Relaxed structures from a DFT study of As on C's site next to B on C's site in C (Fd-3m)

They can include metastable forms, forms that only their symmetry keeps from distorting, and reference structures, such as a clean host or a free molecule. Many lattices were held, and may come from another functional. Learned potentials proposed many of the starting structures, and made any amorphous part.

A supercell with the defect (1 As, 1 B and 214 C atoms), relaxed in r2SCAN:
216
Lattice="0 0 10.6793 0 -10.6793 0 10.6793 0 0" pbc="T T T"
C 4.138 -6.807 0.326
B 2.072 -4.742 0.291
C 0.441 -10.238 0.444
C 4.007 -10.239 0.442
C 7.57 -10.24 0.444
C 2.225 -8.468 0.444
C 5.815 -8.485 0.443
C 9.338 -8.462 0.443
C 0.425 -6.682 0.435
C 7.57 -6.677 0.442
C 5.798 -4.895 0.444
C 9.341 -4.893 0.442
C 4.012 -3.095 0.435
C 7.568 -3.111 0.444
C 2.223 -1.332 0.442
C 5.792 -1.328 0.443
C 9.335 -1.326 0.445
C 0.412 -3.082 0.451
C 3.115 -9.353 1.335
C 6.689 -9.359 1.333
C 10.22 -9.358 1.336
C 1.293 -7.606 1.346
C 4.94 -7.61 1.323
C 8.454 -7.568 1.335
As 3.098 -5.768 1.318
C 6.684 -5.785 1.335
C 10.227 -5.784 1.334
C 4.936 -3.963 1.346
C 8.455 -4.002 1.335
C 3.114 -2.218 1.334
C 6.689 -2.211 1.336
C 10.214 -2.205 1.332
C 1.332 -0.445 1.335
C 4.898 -0.445 1.335
C 8.453 -0.443 1.334
C 1.273 -3.943 1.353
C 2.223 -10.239 2.227
C 5.789 -10.238 2.225
C 9.338 -10.24 2.225
C 0.418 -8.482 2.226
C 4.006 -8.47 2.226
C 7.568 -8.459 2.225
C 5.8 -6.676 2.226
C 9.341 -6.676 2.226
C 0.425 -4.885 2.232
C 7.57 -4.893 2.227
C 2.215 -3.095 2.232
C 5.813 -3.088 2.226
C 9.339 -3.11 2.226
C 0.44 -1.33 2.226
C 4.006 -1.331 2.226
C 7.57 -1.329 2.225
C 2.107 -6.807 2.357
C 4.137 -4.777 2.357
C 1.329 -9.357 3.121
C 4.897 -9.35 3.117
C 8.453 -9.347 3.117
C 6.68 -7.567 3.117
C 10.222 -7.57 3.12
C 8.454 -5.785 3.118
C 6.688 -3.999 3.121
C 10.223 -4.004 3.124
C 1.334 -2.214 3.124
C 4.9 -2.213 3.12
C 8.455 -2.221 3.117
C 3.115 -0.445 3.118
C 6.677 -0.444 3.117
C 10.231 -0.445 3.117
C 3.103 -7.61 3.16
C 1.293 -5.795 3.156
C 4.94 -5.773 3.16
C 3.125 -3.963 3.156
C 0.441 -10.239 4.009
C 4.006 -10.238 4.008
C 7.565 -10.234 4.006
C 2.224 -8.485 4.035
C 5.786 -8.455 4.005
C 9.34 -8.458 4.008
C 0.418 -6.677 4.032
C 4.006 -6.676 4.019
C 7.568 -6.675 4.008
C 2.225 -4.894 4.018
C 5.815 -4.893 4.035
C 9.338 -4.893 4.012
C 0.443 -3.113 4.007
C 4.007 -3.088 4.032
C 7.57 -3.111 4.009
C 2.223 -1.328 4.012
C 5.789 -1.33 4.008
C 9.344 -1.335 4.006
C 3.113 -9.359 4.909
C 6.675 -9.345 4.895
C 10.232 -9.347 4.896
C 1.329 -7.571 4.907
C 4.897 -7.567 4.9
C 8.453 -7.567 4.897
C 3.115 -5.785 4.903
C 6.689 -5.783 4.909
C 10.22 -5.786 4.909
C 1.332 -4.002 4.899
C 4.901 -3.999 4.907
C 8.454 -4.003 4.899
C 3.116 -2.211 4.908
C 6.677 -2.222 4.896
C 10.233 -2.224 4.896
C 1.333 -0.445 4.899
C 4.897 -0.444 4.897
C 8.454 -0.445 4.896
C 2.224 -10.24 5.79
C 5.786 -10.234 5.784
C 9.344 -10.236 5.785
C 0.441 -8.459 5.789
C 4.006 -8.459 5.788
C 7.565 -8.456 5.784
C 2.223 -6.677 5.789
C 5.789 -6.675 5.788
C 9.338 -6.676 5.79
C 0.441 -4.894 5.788
C 4.007 -4.892 5.789
C 7.57 -4.894 5.79
C 2.225 -3.111 5.788
C 5.789 -3.111 5.789
C 9.344 -3.113 5.785
C 0.444 -1.335 5.785
C 4.006 -1.329 5.79
C 7.566 -1.334 5.785
C 1.333 -9.349 6.674
C 4.897 -9.347 6.673
C 8.454 -9.346 6.674
C 3.115 -7.567 6.674
C 6.677 -7.567 6.673
C 10.231 -7.567 6.675
C 1.332 -5.785 6.675
C 4.898 -5.785 6.674
C 8.453 -5.784 6.673
C 3.115 -4.002 6.675
C 6.679 -4.003 6.674
C 10.231 -4.003 6.673
C 1.333 -2.221 6.673
C 4.897 -2.221 6.675
C 8.455 -2.224 6.675
C 3.115 -0.443 6.673
C 6.676 -0.445 6.674
C 10.233 -0.445 6.675
C 0.444 -10.235 7.564
C 4.006 -10.24 7.558
C 7.566 -10.236 7.563
C 2.223 -8.462 7.557
C 5.788 -8.458 7.559
C 9.344 -8.456 7.564
C 0.44 -6.677 7.559
C 4.006 -6.676 7.56
C 7.57 -6.676 7.558
C 2.223 -4.893 7.561
C 5.792 -4.893 7.557
C 9.335 -4.896 7.555
C 0.442 -3.112 7.56
C 4.007 -3.11 7.559
C 7.565 -3.113 7.564
C 2.226 -1.325 7.554
C 5.787 -1.335 7.564
C 9.344 -1.335 7.564
C 3.116 -9.358 8.44
C 1.334 -7.573 8.443
C 4.9 -7.57 8.442
C 3.114 -5.784 8.447
C 6.689 -5.786 8.44
C 10.214 -5.782 8.434
C 1.329 -3.999 8.443
C 4.904 -4.004 8.443
C 3.112 -2.205 8.434
C 6.677 -9.346 8.452
C 10.233 -9.346 8.453
C 8.455 -7.567 8.451
C 8.453 -4.003 8.451
C 6.676 -2.224 8.453
C 10.233 -2.223 8.453
C 1.333 -0.443 8.451
C 4.897 -0.445 8.451
C 8.455 -0.445 8.453
C 2.225 -10.238 9.34
C 5.789 -10.239 9.34
C 9.344 -10.235 9.342
C 0.443 -8.457 9.342
C 4.007 -8.482 9.317
C 7.57 -8.459 9.34
C 2.215 -6.682 9.324
C 5.813 -6.677 9.317
C 9.339 -6.677 9.339
C 0.412 -4.902 9.31
C 4.012 -4.885 9.324
C 7.568 -4.894 9.34
C 2.232 -3.081 9.31
C 5.788 -3.113 9.342
C 9.34 -3.112 9.341
C 0.442 -1.331 9.341
C 4.007 -1.33 9.339
C 7.565 -1.335 9.342
C 4.902 -9.357 10.228
C 1.332 -9.349 10.231
C 8.454 -9.349 10.232
C 3.126 -7.606 10.193
C 6.688 -7.571 10.228
C 10.223 -7.574 10.234
C 1.272 -5.802 10.172
C 4.936 -5.796 10.193
C 8.455 -5.785 10.231
C 6.68 -4.002 10.231
C 10.223 -3.999 10.229
C 3.132 -3.942 10.172
C 1.329 -2.213 10.229
C 4.904 -2.214 10.234
C 8.453 -2.221 10.232
C 3.115 -0.445 10.231
C 6.679 -0.445 10.232
C 10.231 -0.443 10.232

A supercell with the defect (1 As and 215 C atoms, charge +1), relaxed in r2SCAN:
216
Lattice="0 0 10.6793 0 -10.6793 0 10.6793 0 0" pbc="T T T"
C 4.135 -6.805 0.314
C 2.095 -4.765 0.315
C 0.441 -10.238 0.444
C 4.007 -10.24 0.442
C 7.571 -10.241 0.444
C 2.225 -8.47 0.444
C 5.814 -8.484 0.441
C 9.341 -8.459 0.444
C 0.43 -6.675 0.444
C 7.57 -6.677 0.442
C 5.8 -4.894 0.444
C 9.34 -4.892 0.442
C 0.416 -3.086 0.441
C 4.006 -3.1 0.444
C 7.568 -3.111 0.444
C 2.223 -1.33 0.442
C 5.789 -1.332 0.444
C 9.339 -1.329 0.444
C 3.115 -9.354 1.335
C 6.689 -9.359 1.333
C 10.22 -9.358 1.336
C 1.291 -7.608 1.345
C 4.939 -7.608 1.324
C 8.455 -7.567 1.335
As 3.115 -5.785 1.334
C 6.684 -5.785 1.335
C 10.225 -5.785 1.335
C 1.291 -3.961 1.325
C 4.938 -3.961 1.345
C 8.455 -4.002 1.335
C 3.115 -2.215 1.335
C 6.689 -2.211 1.336
C 10.22 -2.211 1.333
C 1.332 -0.445 1.335
C 4.897 -0.445 1.335
C 8.455 -0.445 1.335
C 2.223 -10.24 2.227
C 5.789 -10.238 2.225
C 9.339 -10.241 2.225
C 0.416 -8.484 2.228
C 4.006 -8.47 2.225
C 7.568 -8.459 2.225
C 5.8 -6.675 2.225
C 9.34 -6.677 2.227
C 0.43 -4.894 2.225
C 7.57 -4.892 2.227
C 2.224 -3.1 2.225
C 5.814 -3.086 2.227
C 9.341 -3.111 2.225
C 0.441 -1.332 2.225
C 4.007 -1.33 2.227
C 7.571 -1.329 2.225
C 2.095 -6.804 2.354
C 4.134 -4.765 2.354
C 1.329 -9.358 3.121
C 4.898 -9.35 3.117
C 8.453 -9.348 3.117
C 6.68 -7.567 3.117
C 10.221 -7.571 3.121
C 8.455 -5.785 3.117
C 6.688 -3.998 3.121
C 10.229 -4.002 3.117
C 1.332 -2.22 3.118
C 4.901 -2.212 3.121
C 8.456 -2.222 3.117
C 3.115 -0.445 3.117
C 6.678 -0.444 3.117
C 10.231 -0.446 3.117
C 3.105 -7.608 3.158
C 1.291 -5.795 3.158
C 4.939 -5.774 3.158
C 3.125 -3.961 3.158
C 0.441 -10.24 4.009
C 4.006 -10.238 4.009
C 7.565 -10.235 4.006
C 2.222 -8.484 4.033
C 5.786 -8.456 4.005
C 9.339 -8.459 4.009
C 0.416 -6.678 4.033
C 4.006 -6.675 4.019
C 7.568 -6.675 4.009
C 2.224 -4.894 4.019
C 5.814 -4.892 4.033
C 9.341 -4.894 4.009
C 0.444 -3.114 4.005
C 4.008 -3.086 4.033
C 7.57 -3.111 4.009
C 2.225 -1.332 4.009
C 5.789 -1.33 4.009
C 9.345 -1.335 4.006
C 3.113 -9.359 4.909
C 6.676 -9.345 4.895
C 10.232 -9.347 4.897
C 1.329 -7.571 4.908
C 4.898 -7.567 4.9
C 8.453 -7.567 4.897
C 3.115 -5.785 4.904
C 6.689 -5.783 4.909
C 10.22 -5.786 4.909
C 1.332 -4.002 4.9
C 4.901 -3.998 4.908
C 8.456 -4.002 4.898
C 3.116 -2.211 4.909
C 6.677 -2.222 4.897
C 10.233 -2.224 4.895
C 1.333 -0.446 4.898
C 4.897 -0.444 4.897
C 8.455 -0.445 4.896
C 2.224 -10.241 5.79
C 5.786 -10.235 5.784
C 9.344 -10.236 5.785
C 0.441 -8.459 5.79
C 4.006 -8.459 5.788
C 7.565 -8.456 5.784
C 2.223 -6.677 5.789
C 5.789 -6.675 5.788
C 9.339 -6.676 5.79
C 0.441 -4.894 5.788
C 4.007 -4.892 5.789
C 7.571 -4.894 5.79
C 2.224 -3.111 5.788
C 5.789 -3.111 5.79
C 9.345 -3.114 5.784
C 0.444 -1.335 5.784
C 4.006 -1.329 5.79
C 7.566 -1.334 5.785
C 1.333 -9.348 6.676
C 4.897 -9.348 6.673
C 8.455 -9.346 6.674
C 3.115 -7.567 6.674
C 6.678 -7.567 6.673
C 10.231 -7.567 6.676
C 1.332 -5.785 6.674
C 4.897 -5.785 6.674
C 8.455 -5.785 6.674
C 3.115 -4.002 6.674
C 6.678 -4.002 6.676
C 10.231 -4.002 6.673
C 1.333 -2.222 6.673
C 4.897 -2.222 6.676
C 8.455 -2.224 6.674
C 3.115 -0.445 6.674
C 6.676 -0.445 6.674
C 10.233 -0.445 6.674
C 0.444 -10.235 7.564
C 4.006 -10.241 7.558
C 7.566 -10.236 7.563
C 2.225 -8.459 7.561
C 5.789 -8.459 7.558
C 9.345 -8.456 7.564
C 0.441 -6.675 7.561
C 4.007 -6.677 7.559
C 7.571 -6.676 7.558
C 2.223 -4.892 7.559
C 5.789 -4.894 7.561
C 9.339 -4.894 7.558
C 0.441 -3.111 7.559
C 4.006 -3.111 7.561
C 7.565 -3.114 7.564
C 2.224 -1.329 7.558
C 5.786 -1.335 7.564
C 9.344 -1.334 7.563
C 3.116 -9.359 8.44
C 1.332 -7.567 8.449
C 4.901 -7.571 8.441
C 3.115 -5.785 8.444
C 6.689 -5.786 8.44
C 10.22 -5.783 8.44
C 1.329 -3.998 8.441
C 4.898 -4.002 8.449
C 3.113 -2.211 8.44
C 6.677 -9.347 8.452
C 10.234 -9.345 8.453
C 8.456 -7.567 8.451
C 8.453 -4.002 8.451
C 6.676 -2.224 8.453
C 10.232 -2.222 8.452
C 1.333 -0.444 8.451
C 4.897 -0.446 8.451
C 8.455 -0.445 8.453
C 2.225 -10.238 9.34
C 5.789 -10.24 9.34
C 9.345 -10.235 9.342
C 0.444 -8.456 9.343
C 4.008 -8.484 9.315
C 7.57 -8.459 9.34
C 2.225 -6.675 9.329
C 5.814 -6.678 9.315
C 9.341 -6.675 9.34
C 0.416 -4.892 9.315
C 4.006 -4.894 9.329
C 7.568 -4.894 9.34
C 2.222 -3.086 9.315
C 5.786 -3.114 9.343
C 9.339 -3.111 9.34
C 0.441 -1.33 9.34
C 4.006 -1.332 9.34
C 7.565 -1.335 9.342
C 4.901 -9.358 10.228
C 1.332 -9.35 10.231
C 8.456 -9.348 10.232
C 3.126 -7.608 10.19
C 6.688 -7.571 10.228
C 10.229 -7.567 10.231
C 1.291 -5.774 10.19
C 4.939 -5.795 10.19
C 8.455 -5.785 10.231
C 3.105 -3.961 10.19
C 6.68 -4.002 10.231
C 10.221 -3.998 10.228
C 1.329 -2.212 10.228
C 4.898 -2.22 10.231
C 8.453 -2.222 10.232
C 3.115 -0.445 10.231
C 6.678 -0.446 10.232
C 10.231 -0.444 10.232

A supercell with the defect (1 B and 215 C atoms, charge -1), relaxed in r2SCAN:
216
Lattice="0 0 10.6793 0 -10.6793 0 10.6793 0 0" pbc="T T T"
C 0.445 -10.235 0.445
C 4.005 -10.234 0.445
C 7.566 -10.236 0.445
C 2.226 -8.453 0.446
C 5.791 -8.46 0.447
C 9.344 -8.455 0.445
C 0.447 -6.674 0.446
C 4.026 -6.696 0.423
C 7.565 -6.675 0.445
C 2.204 -4.873 0.423
C 5.783 -4.896 0.446
C 9.345 -4.895 0.445
C 0.439 -3.109 0.447
C 4.004 -3.117 0.446
C 7.565 -3.115 0.445
C 2.225 -1.335 0.445
C 5.785 -1.335 0.445
C 9.343 -1.333 0.445
C 3.115 -9.343 1.335
C 6.678 -9.348 1.333
C 10.231 -9.348 1.336
C 1.33 -7.569 1.344
C 4.899 -7.569 1.325
C 8.454 -7.564 1.335
B 3.115 -5.784 1.335
C 6.673 -5.785 1.335
C 10.236 -5.785 1.335
C 1.33 -4 1.325
C 4.9 -4 1.344
C 8.454 -4.005 1.335
C 3.115 -2.226 1.335
C 6.678 -2.221 1.336
C 10.231 -2.222 1.333
C 1.335 -0.445 1.335
C 4.895 -0.445 1.335
C 8.454 -0.445 1.335
C 2.225 -10.234 2.224
C 5.785 -10.235 2.224
C 9.343 -10.236 2.224
C 0.439 -8.461 2.223
C 4.004 -8.452 2.224
C 7.565 -8.455 2.224
C 2.204 -6.696 2.246
C 5.783 -6.674 2.224
C 9.345 -6.675 2.224
C 0.447 -4.896 2.223
C 4.027 -4.873 2.246
C 7.565 -4.895 2.224
C 2.226 -3.117 2.223
C 5.791 -3.109 2.223
C 9.345 -3.115 2.224
C 0.445 -1.335 2.224
C 4.005 -1.335 2.224
C 7.566 -1.333 2.224
C 1.334 -9.346 3.116
C 4.893 -9.343 3.113
C 8.454 -9.345 3.115
C 3.105 -7.569 3.12
C 6.673 -7.563 3.113
C 10.233 -7.566 3.116
C 1.33 -5.794 3.119
C 4.9 -5.775 3.12
C 8.455 -5.785 3.115
C 3.124 -4 3.119
C 6.676 -4.004 3.116
C 10.236 -4.006 3.113
C 1.336 -2.226 3.113
C 4.896 -2.223 3.116
C 8.455 -2.225 3.115
C 3.115 -0.445 3.115
C 6.675 -0.444 3.115
C 10.234 -0.445 3.115
C 0.445 -10.235 4.005
C 4.005 -10.235 4.005
C 7.564 -10.234 4.004
C 2.227 -8.461 4.01
C 5.784 -8.454 4.003
C 9.344 -8.455 4.005
C 0.439 -6.673 4.01
C 4.004 -6.674 4.002
C 7.565 -6.675 4.005
C 2.226 -4.896 4.002
C 5.791 -4.897 4.01
C 9.345 -4.895 4.005
C 0.446 -3.116 4.003
C 4.003 -3.109 4.01
C 7.566 -3.115 4.005
C 2.225 -1.335 4.005
C 5.785 -1.334 4.005
C 9.345 -1.335 4.004
C 3.113 -9.348 4.898
C 6.674 -9.344 4.894
C 10.234 -9.345 4.895
C 1.334 -7.566 4.896
C 4.893 -7.563 4.893
C 8.454 -7.565 4.895
C 3.115 -5.785 4.893
C 6.678 -5.783 4.898
C 10.231 -5.786 4.898
C 1.336 -4.006 4.893
C 4.896 -4.004 4.896
C 8.455 -4.005 4.895
C 3.116 -2.222 4.898
C 6.675 -2.225 4.895
C 10.235 -2.225 4.894
C 1.335 -0.445 4.895
C 4.895 -0.444 4.895
C 8.455 -0.445 4.894
C 2.225 -10.236 5.786
C 5.785 -10.234 5.784
C 9.345 -10.235 5.784
C 0.445 -8.455 5.785
C 4.005 -8.455 5.784
C 7.564 -8.454 5.784
C 2.225 -6.675 5.784
C 5.785 -6.675 5.784
C 9.343 -6.674 5.786
C 0.445 -4.895 5.784
C 4.005 -4.895 5.784
C 7.566 -4.895 5.786
C 2.225 -3.115 5.784
C 5.785 -3.115 5.785
C 9.345 -3.115 5.784
C 0.445 -1.335 5.784
C 4.005 -1.333 5.786
C 7.565 -1.335 5.784
C 1.335 -9.345 6.675
C 4.895 -9.345 6.674
C 8.455 -9.344 6.674
C 3.115 -7.564 6.674
C 6.675 -7.565 6.674
C 10.234 -7.565 6.675
C 1.335 -5.785 6.674
C 4.895 -5.785 6.674
C 8.455 -5.785 6.674
C 3.115 -4.005 6.674
C 6.675 -4.005 6.675
C 10.234 -4.005 6.674
C 1.335 -2.225 6.674
C 4.895 -2.225 6.675
C 8.455 -2.225 6.674
C 3.115 -0.445 6.674
C 6.675 -0.445 6.674
C 10.234 -0.445 6.674
C 0.445 -10.234 7.564
C 4.005 -10.236 7.563
C 7.565 -10.234 7.564
C 2.225 -8.455 7.564
C 5.785 -8.455 7.563
C 9.345 -8.455 7.565
C 0.445 -6.675 7.564
C 4.005 -6.675 7.564
C 7.566 -6.674 7.563
C 2.225 -4.895 7.564
C 5.785 -4.895 7.564
C 9.343 -4.895 7.563
C 0.445 -3.115 7.563
C 4.005 -3.115 7.564
C 7.564 -3.115 7.564
C 2.225 -1.333 7.563
C 5.785 -1.335 7.564
C 9.345 -1.335 7.564
C 3.116 -9.348 8.451
C 6.675 -9.344 8.454
C 10.235 -9.344 8.455
C 1.336 -7.563 8.455
C 4.896 -7.566 8.453
C 8.455 -7.565 8.454
C 3.115 -5.785 8.456
C 6.678 -5.786 8.451
C 10.231 -5.783 8.451
C 1.334 -4.004 8.453
C 4.893 -4.006 8.455
C 8.454 -4.005 8.454
C 3.113 -2.221 8.451
C 6.674 -2.225 8.455
C 10.234 -2.225 8.454
C 1.335 -0.444 8.454
C 4.895 -0.445 8.454
C 8.454 -0.445 8.454
C 2.225 -10.235 9.344
C 5.785 -10.235 9.344
C 9.345 -10.234 9.344
C 0.446 -8.454 9.345
C 4.003 -8.46 9.338
C 7.566 -8.455 9.344
C 2.226 -6.674 9.346
C 5.791 -6.673 9.338
C 9.344 -6.675 9.344
C 0.439 -4.897 9.338
C 4.004 -4.896 9.346
C 7.565 -4.895 9.344
C 2.227 -3.109 9.338
C 5.784 -3.116 9.345
C 9.344 -3.115 9.344
C 0.445 -1.334 9.344
C 4.005 -1.335 9.344
C 7.564 -1.335 9.344
C 1.336 -9.343 10.236
C 4.896 -9.346 10.233
C 8.455 -9.345 10.234
C 3.124 -7.569 10.23
C 6.676 -7.565 10.233
C 10.235 -7.563 10.236
C 1.33 -5.775 10.229
C 4.899 -5.794 10.229
C 8.454 -5.785 10.234
C 3.105 -4 10.229
C 6.673 -4.006 10.236
C 10.233 -4.004 10.233
C 1.334 -2.223 10.233
C 4.893 -2.226 10.236
C 8.454 -2.225 10.234
C 3.115 -0.445 10.234
C 6.675 -0.445 10.234
C 10.234 -0.444 10.234
